Relaxed structures from a DFT study of interstitial H in amorphous In-Ga-Zn oxide (In:Ga:Zn = 2:2:1)

They can include metastable forms and reference structures, such as a clean host or a free molecule. Learned potentials proposed many of the starting structures, and made any amorphous part.

A periodic cell (Ga28HIn28O98Zn14, charge +1), relaxed in r2SCAN:
169
Lattice="13.0333 0 0 0 13.0333 0 0 0 13.0333" pbc="T T T"
O 0.564 0.291 0.149
Zn 0.62 2.288 0.084
O 11.341 2.467 0.11
O 1.798 6.334 0.237
In 7.154 2.612 0.268
O 8.13 11.278 0.298
Ga 4.573 0.13 0.424
O 10.536 5.495 0.429
O 5.437 9.724 0.499
In 11.727 12.302 0.46
O 2.136 3.435 0.732
Zn 3.456 10.323 0.745
O 6.447 0.752 0.82
Zn 12.693 9.383 1.078
In 8.617 5.745 1.359
Ga 6.774 10.769 1.432
Ga 3.113 6.222 1.538
O 3.364 1.096 1.569
O 11.948 7.667 1.639
In 5.832 7.874 1.564
O 4.221 4.768 1.752
O 12.818 11.08 1.848
O 10.632 0.351 1.943
O 7.57 3.865 1.867
O 3.834 7.833 1.928
Ga 11.367 2.087 1.95
Ga 3.421 2.987 1.998
O 5.349 11.9 1.968
In 1.457 0.248 2.088
O 0.163 2.032 2.236
O 7.318 9.194 2.321
O 2.607 11.276 2.308
O 6.718 6.236 2.398
Ga 5.865 4.57 2.659
O 5.297 2.592 2.763
O 10.326 3.289 2.833
O 12.697 5.042 2.804
In 6.343 0.608 2.931
Ga 0.223 6.892 2.921
O 9.692 6.257 3.03
O 1.119 8.852 2.962
O 2.008 6.27 3.055
O 8.022 11.633 3.104
Ga 1.027 10.685 3.248
Ga 10.971 4.955 3.328
Ga 9.417 12.857 3.268
Zn 8.505 3.063 3.441
Zn 10.656 7.89 3.359
O 8.225 1.211 3.457
Zn 2.871 8.236 3.582
O 2.679 3.236 3.734
In 4.152 11.427 3.735
Zn 0.522 3.452 3.82
Ga 8.221 9.906 3.788
O 10.021 9.59 3.873
O 0.756 12.46 3.907
O 4.485 9.446 4.038
O 12.253 7.413 4.416
O 5.201 4.679 4.457
Zn 4.441 2.668 4.567
O 5.238 12.947 4.55
In 2.888 5.216 4.68
O 10.516 12.567 4.748
Zn 12.422 0.329 4.869
O 12.502 2.247 4.963
O 2.237 10.62 5.019
O 7.973 3.945 5.072
H 2.825 9.852 5.141
O 10.891 4.927 5.192
In 5.584 8.178 5.194
Zn 10.961 10.621 5.182
O 3.45 7.216 5.253
O 7.308 9.487 5.319
O 0.819 4.854 5.452
Ga 6.528 4.884 5.755
O 6.72 6.686 6
Ga 9.483 4.233 6.072
In 12.334 6.232 6.075
O 5.041 2.16 6.239
O 12.577 10.218 6.288
In 5.82 0.28 6.56
O 3.137 4.584 6.641
Ga 12.032 2.416 6.71
Ga 1.303 10.612 6.696
O 7.839 0.729 6.764
In 9.801 13.011 6.846
O 9.78 10.889 6.885
O 11.844 0.535 6.973
O 10.261 2.887 7.131
O 4.233 12.059 7.11
O 10.064 8.239 7.166
O 5.061 8.442 7.206
In 8.237 9.378 7.185
Ga 1.374 4.596 7.283
In 2.938 7.523 7.293
O 5.975 4.636 7.534
O 8.818 5.2 7.471
O 1.05 6.522 7.59
O 2.51 9.539 7.597
O 1.347 12.197 7.567
In 4.075 3.158 7.756
O 0.091 3.316 7.868
In 11.32 9.76 7.937
O 11.48 5.957 7.976
In 6.109 6.786 8.136
In 4.64 10.256 8.054
Ga 2.91 12.962 8.114
O 2.654 1.71 8.23
Ga 9.658 6.724 8.154
O 6.826 10.504 8.293
Zn 12.779 12.792 8.546
Ga 7.781 1.184 8.62
O 7.941 7.711 8.655
O 6.02 0.668 8.782
O 4.083 6.647 8.843
O 9.4 0.424 8.933
In 9.81 3.937 8.975
O 2.115 4.347 9.07
O 7.948 2.935 9.219
Ga 6.543 4.066 9.225
O 11.732 11.313 9.303
O 12.166 8.635 9.444
In 12.81 6.697 9.467
O 4.964 3.262 9.601
In 1.132 2.569 9.66
O 3.507 12.409 9.817
Ga 2.978 5.719 9.92
O 9.713 5.898 9.889
O 0.288 0.758 10.055
O 4.601 9.813 10.059
Ga 7.289 10.439 10.068
Zn 10.16 12.163 10.096
O 6.538 5.691 10.157
O 9.127 10.531 10.303
Ga 5.225 12.971 10.289
O 1.701 6.98 10.42
O 10.685 3.047 10.602
Zn 3.005 10.516 10.817
In 8.377 7.086 10.898
In 12.492 10.047 10.92
O 1.222 11.036 10.954
O 6.588 11.911 10.959
O 7.213 8.892 11.211
O 2.325 1.942 11.363
In 4.135 2.852 11.428
O 12.182 6.226 11.436
In 1.776 12.972 11.406
O 3.393 4.871 11.497
O 0.428 3.747 11.667
In 5.137 8.721 11.689
O 5.045 1.01 11.785
Ga 10.259 1.688 11.784
O 10.671 12.974 11.787
In 11.467 4.367 12.013
Ga 6.035 5.507 11.998
O 8.446 1.591 12.107
Ga 1.685 7.786 12.083
O 9.8 7.962 12.322
O 3.026 9.026 12.286
In 9.271 9.926 12.304
Zn 7.625 12.865 12.345
O 5.747 3.767 12.42
O 0.055 8.548 12.39
Ga 1.812 4.667 12.454
O 7.764 5.883 12.531
O 11.279 10.447 12.637
O 3.438 11.948 12.619
O 5.154 6.925 12.69
Ga 11.389 7.127 12.89

A periodic cell (Ga28HIn28O98Zn14, charge +1), relaxed in HSE06:
169
Lattice="13.0333 0 0 0 13.0333 0 0 0 13.0333" pbc="T T T"
O 0.566 0.319 0.145
Zn 0.572 2.321 0.117
O 11.326 2.507 0.135
In 7.124 2.603 0.243
O 1.85 6.335 0.227
O 8.117 11.247 0.287
Ga 4.564 0.178 0.393
O 10.526 5.524 0.38
O 5.446 9.705 0.521
In 11.752 12.276 0.464
O 2.119 3.441 0.744
Zn 3.484 10.374 0.746
O 6.407 0.758 0.809
Zn 12.921 9.299 1.196
In 8.633 5.699 1.336
In 5.868 7.833 1.525
Ga 6.798 10.745 1.459
O 3.364 1.114 1.555
Ga 3.132 6.216 1.552
O 11.994 7.611 1.633
O 4.227 4.748 1.734
O 7.573 3.826 1.845
O 12.86 11.081 1.818
O 10.643 0.327 1.944
Ga 11.35 2.069 1.958
Ga 3.412 2.993 1.996
O 5.391 11.885 1.987
In 1.459 0.27 2.068
O 3.922 7.754 2.053
O 0.144 2.018 2.243
O 6.746 6.194 2.34
O 2.643 11.338 2.32
O 7.282 9.165 2.364
Ga 5.87 4.557 2.639
O 5.296 2.584 2.765
O 12.656 4.94 2.801
In 6.322 0.621 2.917
O 10.304 3.243 2.869
Ga 0.181 6.739 2.889
O 1.143 8.933 2.9
O 9.709 6.224 2.998
O 1.98 6.257 3.036
O 8.07 11.572 3.087
Zn 10.686 7.853 3.348
Ga 1.062 10.751 3.262
Ga 9.421 12.827 3.262
O 8.209 1.165 3.433
Zn 8.475 3.022 3.45
Ga 10.938 4.902 3.363
Zn 2.823 8.23 3.6
O 2.679 3.248 3.73
In 4.193 11.445 3.714
Zn 0.524 3.403 3.839
Ga 8.23 9.863 3.805
O 10.018 9.523 3.914
O 0.744 12.516 3.876
O 4.366 9.495 4.189
O 5.213 4.675 4.434
O 12.296 7.361 4.385
Zn 4.444 2.691 4.568
O 5.263 12.944 4.55
In 2.864 5.216 4.683
O 10.508 12.543 4.752
Zn 12.394 0.336 4.863
O 12.477 2.248 4.991
O 2.155 10.637 5.022
O 7.983 3.95 5.075
H 2.845 9.95 5.084
O 10.877 4.944 5.213
In 5.554 8.206 5.207
Zn 10.939 10.593 5.208
O 3.419 7.189 5.261
O 7.296 9.481 5.331
O 0.814 4.857 5.453
Ga 6.53 4.901 5.73
O 6.685 6.702 5.97
Ga 9.479 4.237 6.094
In 12.346 6.228 6.074
O 5.047 2.143 6.229
O 12.553 10.199 6.329
In 5.821 0.274 6.558
O 3.12 4.513 6.609
Ga 12.017 2.409 6.738
Ga 1.286 10.587 6.708
O 7.839 0.711 6.76
O 9.762 10.883 6.901
In 9.789 12.982 6.858
O 11.813 0.537 6.987
O 4.249 12.051 7.13
O 10.267 2.924 7.171
O 10.042 8.275 7.215
O 5.049 8.443 7.212
In 8.217 9.381 7.196
Ga 1.377 4.588 7.279
In 2.929 7.533 7.287
O 5.984 4.653 7.507
O 8.82 5.212 7.481
O 1.065 6.51 7.589
O 2.507 9.531 7.598
O 1.347 12.173 7.578
In 4.074 3.127 7.731
O 0.099 3.311 7.865
O 11.493 6.027 7.965
In 11.305 9.774 7.976
In 6.098 6.787 8.116
In 4.633 10.245 8.066
Ga 2.906 12.944 8.112
O 2.659 1.693 8.21
Ga 9.654 6.735 8.154
O 6.811 10.491 8.305
Zn 12.78 12.783 8.545
Ga 7.783 1.187 8.605
O 7.915 7.705 8.642
O 6.029 0.666 8.774
O 4.072 6.623 8.803
O 9.384 0.41 8.927
In 9.775 3.949 9.002
O 2.111 4.346 9.062
O 7.93 2.939 9.203
Ga 6.534 4.079 9.193
O 11.729 11.32 9.323
In 12.823 6.734 9.457
O 12.213 8.671 9.455
In 1.156 2.567 9.635
O 4.961 3.266 9.557
O 3.507 12.422 9.818
Ga 2.971 5.721 9.901
O 9.702 5.916 9.881
O 0.302 0.778 10.035
O 6.534 5.687 10.14
O 4.57 9.798 10.062
Ga 7.284 10.45 10.074
Zn 10.177 12.193 10.127
O 9.11 10.569 10.313
Ga 5.223 12.983 10.276
O 1.712 6.99 10.419
O 10.636 3.082 10.64
Zn 3.012 10.555 10.849
In 8.38 7.107 10.894
In 12.521 10.06 10.942
O 1.227 11.071 10.988
O 6.564 11.912 10.961
O 7.199 8.891 11.189
O 2.346 1.963 11.33
In 4.148 2.871 11.379
O 12.187 6.25 11.414
In 1.757 13.011 11.401
O 3.39 4.867 11.472
O 0.424 3.761 11.687
In 5.14 8.746 11.697
O 5.047 1.04 11.758
Ga 10.251 1.713 11.825
O 10.7 13.015 11.808
In 11.48 4.395 12.001
Ga 6.047 5.522 11.976
O 8.442 1.576 12.141
Ga 1.706 7.789 12.081
O 9.816 7.991 12.292
O 3.034 9.039 12.318
In 9.301 9.949 12.288
O 5.759 3.779 12.382
O 0.086 8.561 12.422
Zn 7.609 12.846 12.354
Ga 1.83 4.659 12.453
O 7.758 5.93 12.526
O 11.277 10.483 12.579
O 3.452 11.979 12.614
O 5.154 6.936 12.665
Ga 11.4 7.159 12.868

A periodic cell (Ga28HIn28O98Zn14, charge +1), relaxed in r2SCAN:
169
Lattice="13.0333 0 0 0 13.0333 0 0 0 13.0333" pbc="T T T"
O 0.565 0.317 0.143
Zn 0.681 2.298 0.052
O 11.38 2.541 0.126
O 1.744 6.343 0.199
O 10.655 5.532 0.344
O 8.13 11.363 0.279
O 5.373 9.72 0.363
Ga 4.504 0.051 0.472
In 11.719 12.355 0.452
O 2.316 3.393 0.61
Zn 3.331 10.186 0.721
In 6.926 2.625 0.784
O 6.334 0.647 0.901
Zn 12.763 9.394 1.115
In 8.819 5.798 1.243
Ga 6.691 10.734 1.204
Ga 3.046 6.409 1.52
O 3.359 1.087 1.591
O 11.907 7.692 1.606
O 3.49 8.163 1.738
In 5.575 8.132 1.8
O 12.779 11.126 1.847
O 4.151 4.978 1.898
O 10.707 0.439 1.97
Ga 11.399 2.194 1.955
Ga 3.495 3.028 1.975
O 7.463 4.281 2.035
O 5.306 11.738 1.985
In 1.468 0.266 2.096
O 0.205 2.116 2.218
O 7.377 9.289 2.173
O 2.568 11.28 2.248
O 5.336 2.723 2.584
O 10.272 3.385 2.78
Ga 5.777 4.87 2.829
O 12.672 5.078 2.817
Ga 0.195 6.948 2.902
O 0.991 8.863 2.869
In 6.439 0.259 2.988
O 9.659 6.315 3.011
O 8.186 1.357 3.114
O 1.973 6.34 3.054
O 6.185 6.684 3.107
Ga 1.02 10.711 3.236
Ga 9.442 13.011 3.249
Zn 10.653 7.965 3.297
O 8.047 11.774 3.275
Ga 10.954 5.014 3.359
Zn 8.456 3.196 3.454
O 2.725 3.208 3.707
Zn 2.796 8.37 3.651
O 10.007 9.673 3.748
Ga 8.19 9.956 3.708
Zn 0.505 3.465 3.812
O 4.761 9.271 3.762
In 4.072 11.22 3.771
O 0.75 12.508 3.917
O 12.198 7.41 4.406
Zn 4.539 2.584 4.462
O 5.177 12.821 4.545
O 5.209 4.538 4.597
In 2.9 5.173 4.59
O 10.49 12.676 4.747
Zn 12.397 0.373 4.827
O 2.257 10.426 4.784
O 12.432 2.29 4.953
In 5.737 7.884 4.993
O 3.514 7.162 5.131
Zn 10.914 10.684 5.08
O 7.992 3.805 5.196
O 10.853 4.949 5.209
O 7.376 9.337 5.236
O 0.837 4.817 5.424
Ga 6.544 4.722 5.887
In 12.35 6.223 6.049
Ga 9.514 4.192 6.137
O 6.805 6.515 6.107
O 5.006 2.109 6.2
O 12.536 10.27 6.153
H 3.026 9.427 6.282
Ga 1.283 10.666 6.345
In 5.779 0.229 6.535
O 3.185 4.701 6.645
O 7.813 0.688 6.717
Ga 12.041 2.388 6.732
O 9.79 10.867 6.809
In 9.805 12.991 6.852
O 11.873 0.51 6.964
O 5.119 8.34 7.075
In 8.279 9.314 7.115
O 2.568 9.367 7.143
O 4.263 11.905 7.104
O 10.286 2.859 7.199
Ga 1.394 4.566 7.249
In 3.084 7.218 7.177
O 10.096 8.215 7.2
O 8.835 5.154 7.534
O 1.4 12.023 7.537
O 1.092 6.479 7.55
In 4.07 3.137 7.744
O 5.954 4.52 7.651
O 0.141 3.284 7.854
In 11.357 9.787 7.867
O 11.507 5.964 7.954
In 4.868 10.141 8.014
O 2.675 1.611 8.117
Ga 2.941 12.848 8.091
In 6.178 6.72 8.155
Ga 9.691 6.689 8.187
O 6.952 10.469 8.288
Zn 12.834 12.717 8.491
Ga 7.739 1.138 8.574
O 5.98 0.621 8.736
O 7.972 7.671 8.683
O 9.354 0.379 8.902
O 4.157 6.635 8.879
In 9.722 3.882 9.047
O 2.218 4.269 9.015
O 7.887 2.857 9.274
O 12.313 8.69 9.336
O 11.689 11.332 9.275
Ga 6.468 3.98 9.381
In 12.851 6.719 9.395
In 1.216 2.486 9.592
O 4.894 3.142 9.662
O 3.521 12.38 9.813
Ga 3.024 5.662 9.9
O 9.717 5.876 9.932
O 0.329 0.697 9.993
O 4.641 9.755 10.004
Ga 7.343 10.459 10.098
Zn 10.171 12.224 10.148
O 6.512 5.623 10.277
O 9.167 10.55 10.346
Ga 5.222 12.982 10.296
O 1.724 6.91 10.363
O 10.588 3.026 10.677
Zn 3.069 10.53 10.798
In 8.377 7.104 10.912
In 12.494 10.07 10.873
O 1.246 11.009 10.879
O 6.647 11.973 10.937
O 7.197 8.891 11.197
O 2.334 1.895 11.318
O 12.221 6.254 11.348
In 1.773 12.931 11.409
O 3.454 4.884 11.493
In 4.132 2.822 11.555
In 5.123 8.593 11.644
O 0.489 3.752 11.655
O 5.007 0.95 11.829
O 10.509 0.03 11.867
In 11.539 4.383 11.925
Ga 10.104 1.789 11.984
Ga 1.649 7.762 11.999
Ga 5.995 5.494 12.141
O 3.004 8.977 12.129
O 9.832 7.995 12.305
In 9.304 9.972 12.346
Ga 1.862 4.691 12.433
O 0.03 8.55 12.37
Zn 7.574 13.015 12.383
O 8.344 1.784 12.501
O 5.739 3.745 12.565
O 7.711 6.033 12.623
O 11.31 10.52 12.577
O 3.392 11.878 12.615
Ga 11.469 7.195 12.807
O 5.102 6.91 12.857

A periodic cell (Ga28HIn28O98Zn14, charge +1), relaxed in HSE06:
169
Lattice="13.0333 0 0 0 13.0333 0 0 0 13.0333" pbc="T T T"
Zn 0.624 2.327 0.103
O 11.362 2.563 0.148
O 0.571 0.338 0.155
O 1.748 6.33 0.172
O 10.658 5.544 0.312
O 8.116 11.329 0.276
O 5.368 9.693 0.359
Ga 4.5 0.082 0.487
In 11.739 12.363 0.456
O 2.254 3.411 0.646
Zn 3.347 10.21 0.71
In 6.875 2.625 0.773
O 6.315 0.652 0.946
Zn 12.801 9.376 1.133
In 8.833 5.738 1.221
Ga 6.687 10.687 1.2
Ga 3.001 6.399 1.528
O 3.35 1.105 1.604
O 11.917 7.682 1.6
O 3.491 8.134 1.73
In 5.562 8.084 1.764
O 12.797 11.126 1.83
O 4.128 4.993 1.872
O 10.705 0.428 1.975
Ga 11.378 2.187 1.968
Ga 3.467 3.057 1.971
O 7.461 4.26 2.017
O 5.325 11.706 1.99
In 1.472 0.279 2.099
O 0.176 2.104 2.241
O 7.347 9.255 2.188
O 2.585 11.292 2.252
O 5.31 2.785 2.55
O 10.257 3.373 2.798
Ga 5.75 4.854 2.81
O 12.651 5.071 2.836
Ga 0.173 6.934 2.912
O 0.989 8.877 2.882
In 6.491 0.167 3.002
O 9.654 6.293 2.979
O 1.949 6.343 3.067
O 6.154 6.668 3.094
O 8.188 1.31 3.194
Ga 1.035 10.728 3.231
Zn 10.647 7.938 3.287
O 8.09 11.732 3.261
Ga 9.465 12.989 3.271
Ga 10.935 5.001 3.376
Zn 8.432 3.167 3.453
Zn 2.794 8.358 3.641
O 2.717 3.231 3.709
Ga 8.187 9.918 3.707
Zn 0.489 3.462 3.829
O 4.726 9.253 3.774
O 9.996 9.634 3.769
In 4.077 11.202 3.77
O 0.743 12.521 3.896
Zn 4.535 2.605 4.446
O 12.192 7.402 4.413
O 5.212 4.537 4.59
In 2.876 5.175 4.609
O 5.227 12.752 4.552
Zn 12.4 0.38 4.839
O 2.252 10.463 4.791
O 10.505 12.652 4.763
O 12.426 2.291 4.982
In 5.723 7.886 4.981
O 3.498 7.141 5.148
Zn 10.903 10.657 5.094
O 8.003 3.82 5.195
O 10.841 4.965 5.219
O 7.371 9.328 5.243
O 0.827 4.828 5.439
Ga 6.552 4.741 5.861
In 12.351 6.216 6.048
Ga 9.514 4.197 6.15
O 6.788 6.53 6.089
O 4.999 2.071 6.171
O 12.533 10.275 6.177
H 3.015 9.45 6.273
Ga 1.277 10.673 6.349
In 5.79 0.217 6.533
O 3.166 4.631 6.627
O 7.82 0.662 6.721
Ga 12.035 2.385 6.757
O 9.789 10.86 6.822
In 9.806 12.964 6.865
O 11.856 0.515 6.986
O 5.105 8.352 7.066
In 8.276 9.312 7.114
O 2.551 9.37 7.125
O 4.29 11.901 7.135
O 10.299 2.896 7.23
In 3.07 7.251 7.18
O 10.09 8.245 7.241
Ga 1.395 4.561 7.258
O 8.842 5.166 7.537
O 1.415 12.026 7.541
O 5.96 4.529 7.617
O 1.109 6.476 7.553
In 4.084 3.11 7.706
O 0.156 3.271 7.858
O 11.522 6.013 7.949
In 11.361 9.799 7.885
In 4.898 10.139 8.018
O 2.698 1.602 8.117
In 6.168 6.726 8.129
Ga 2.956 12.841 8.105
Ga 9.689 6.7 8.185
O 6.966 10.459 8.3
Zn 12.848 12.721 8.501
Ga 7.747 1.138 8.566
O 5.998 0.611 8.742
O 7.951 7.668 8.66
O 4.15 6.613 8.84
O 9.352 0.371 8.899
O 2.203 4.276 9.019
In 9.704 3.9 9.061
O 7.884 2.863 9.247
Ga 6.474 3.994 9.336
O 12.353 8.72 9.336
O 11.697 11.338 9.286
In 12.864 6.75 9.387
In 1.251 2.482 9.582
O 4.908 3.145 9.611
O 3.533 12.393 9.829
Ga 3.019 5.664 9.886
O 9.705 5.897 9.92
O 0.364 0.71 9.993
O 4.599 9.728 9.982
Ga 7.361 10.466 10.105
Zn 10.191 12.248 10.166
O 6.519 5.618 10.252
Ga 5.234 12.986 10.303
O 1.733 6.921 10.358
O 9.172 10.576 10.367
O 10.53 3.062 10.714
Zn 3.058 10.544 10.794
In 8.384 7.125 10.908
In 12.52 10.085 10.877
O 1.246 11.048 10.918
O 6.639 11.962 10.946
O 7.186 8.886 11.165
O 2.374 1.915 11.302
O 12.216 6.262 11.322
In 1.784 12.967 11.428
In 4.169 2.827 11.494
O 3.445 4.865 11.47
In 5.12 8.608 11.626
O 0.477 3.743 11.664
O 5.041 0.967 11.836
O 10.526 0.061 11.886
In 11.549 4.394 11.913
Ga 10.083 1.808 12.017
Ga 1.657 7.763 11.996
Ga 6.029 5.501 12.109
O 3.002 8.989 12.13
O 9.848 8.024 12.277
In 9.34 9.995 12.345
Ga 1.868 4.668 12.418
O 0.038 8.553 12.368
Zn 7.553 13.003 12.413
O 8.328 1.771 12.543
O 5.744 3.757 12.533
O 7.737 6.033 12.606
O 11.327 10.552 12.554
O 3.402 11.914 12.627
O 5.142 6.921 12.808
Ga 11.473 7.205 12.788

A periodic cell (Ga28HIn28O98Zn14, charge +1), relaxed in r2SCAN:
169
Lattice="13.0333 0 0 0 13.0333 0 0 0 13.0333" pbc="T T T"
O 0.599 0.297 0.116
O 11.342 2.513 0.131
O 1.725 6.359 0.207
O 8.092 11.357 0.243
O 5.362 9.715 0.343
O 10.588 5.533 0.394
In 11.744 12.357 0.424
Ga 4.498 0.124 0.507
O 2.293 3.438 0.642
Zn 3.309 10.235 0.649
In 6.937 2.635 0.771
O 6.3 0.677 0.958
Zn 12.774 9.389 1.15
Ga 6.689 10.699 1.196
In 8.745 5.858 1.287
Ga 3.001 6.447 1.548
O 3.355 1.133 1.639
O 11.9 7.687 1.632
In 5.53 8.093 1.717
O 3.439 8.209 1.732
O 12.865 11.156 1.806
O 4.137 5.044 1.874
O 10.75 0.429 1.961
Ga 11.441 2.178 1.952
Ga 3.468 3.073 1.995
O 7.48 4.258 2.035
O 5.357 11.691 2.04
In 1.474 0.219 2.086
O 0.234 2.093 2.227
O 7.377 9.274 2.203
O 2.61 11.242 2.295
O 5.307 2.834 2.613
O 10.313 3.357 2.801
Ga 5.755 4.848 2.807
O 12.691 5.09 2.844
O 0.927 8.868 2.896
In 6.508 0.19 3.02
O 9.654 6.321 3.042
O 6.316 6.664 2.975
Ga 0.186 6.957 2.966
O 8.219 1.345 3.145
O 2.006 6.405 3.145
O 8.154 11.787 3.218
Ga 9.523 0.007 3.269
Zn 10.671 7.953 3.321
Ga 1.043 10.711 3.283
Zn 8.482 3.191 3.442
Ga 10.954 5.007 3.352
Ga 8.356 10.005 3.618
O 2.698 3.258 3.723
Zn 2.746 8.436 3.678
O 10.161 9.724 3.697
Zn 0.509 3.435 3.825
O 4.775 9.109 3.802
In 4.131 11.125 3.8
O 0.784 12.487 3.938
Zn 4.505 2.674 4.486
O 12.18 7.388 4.468
O 5.148 4.68 4.606
O 5.276 12.703 4.578
In 2.816 5.19 4.689
In 6.173 7.941 4.806
O 2.312 10.327 4.811
O 10.543 12.675 4.774
Zn 12.475 0.346 4.913
O 12.479 2.267 4.996
Zn 11.039 10.691 5.104
O 7.955 3.776 5.183
O 10.806 4.918 5.204
O 7.6 9.406 5.191
O 3.069 7.286 5.438
O 0.778 4.828 5.478
H 3.949 7.656 5.689
Ga 6.537 4.734 5.862
O 6.924 6.515 6.035
Ga 9.473 4.158 6.142
In 12.261 6.176 6.104
O 5.079 2.134 6.168
O 12.658 10.22 6.189
In 5.813 0.234 6.541
Ga 1.458 10.576 6.452
O 3.118 4.507 6.624
O 7.838 0.702 6.737
Ga 12.039 2.377 6.762
O 5.087 8.314 6.802
O 9.874 10.869 6.822
In 9.821 12.996 6.875
O 11.877 0.505 7.006
O 4.27 11.964 7.091
O 10.277 2.846 7.203
O 10.124 8.199 7.226
In 8.346 9.371 7.151
Ga 1.376 4.523 7.291
O 1.402 12.14 7.409
O 8.791 5.128 7.533
O 5.927 4.609 7.624
O 0.943 6.426 7.636
In 2.679 7.572 7.558
In 4.115 3.098 7.747
O 2.515 9.593 7.687
In 4.766 10.091 7.821
O 0.123 3.254 7.911
In 11.439 9.755 7.86
O 11.404 5.855 8.008
In 6.073 6.8 8.026
Ga 2.936 12.859 8.084
O 2.725 1.621 8.198
Ga 9.598 6.691 8.18
O 6.88 10.455 8.211
Zn 12.876 12.683 8.5
Ga 7.743 1.185 8.589
O 7.892 7.691 8.602
O 5.976 0.664 8.748
O 4.076 6.685 8.827
O 9.344 0.395 8.927
In 9.769 3.923 9.046
O 2.19 4.274 9.056
O 7.895 2.918 9.249
Ga 6.501 4.077 9.348
O 11.705 11.308 9.279
O 12.298 8.636 9.371
In 12.731 6.64 9.467
In 1.231 2.467 9.638
O 4.928 3.23 9.653
O 4.597 9.629 9.837
O 3.502 12.329 9.808
Ga 3.024 5.656 9.905
O 9.645 5.929 9.935
O 0.408 0.644 10.008
Ga 7.299 10.446 10.02
Zn 10.175 12.206 10.128
O 6.472 5.688 10.293
O 1.696 6.918 10.345
O 9.13 10.541 10.28
Ga 5.199 12.952 10.275
Zn 2.893 10.283 10.352
O 10.564 3.061 10.708
O 1.234 10.961 10.816
In 8.296 7.106 10.928
In 12.467 10.043 10.89
O 6.6 11.923 10.908
O 7.157 8.905 11.153
O 2.361 1.878 11.381
O 12.188 6.22 11.426
In 1.867 12.852 11.404
In 4.167 2.82 11.52
O 3.462 4.895 11.502
In 5.077 8.646 11.59
O 0.494 3.748 11.665
O 10.525 0.024 11.84
O 5.058 0.949 11.811
Ga 10.076 1.771 11.968
In 11.535 4.345 12.031
Ga 1.631 7.774 11.996
O 2.97 9.022 12.049
Ga 5.929 5.518 12.145
O 9.786 8 12.322
In 9.276 9.986 12.291
Ga 1.863 4.707 12.439
O 0.01 8.546 12.391
Zn 7.491 13.002 12.359
O 8.31 1.744 12.476
O 5.722 3.762 12.586
O 11.278 10.52 12.574
O 7.63 6.084 12.67
O 3.389 11.961 12.703
O 5.037 6.957 12.815
Ga 11.412 7.19 12.856
Zn 0.802 2.247 13.027
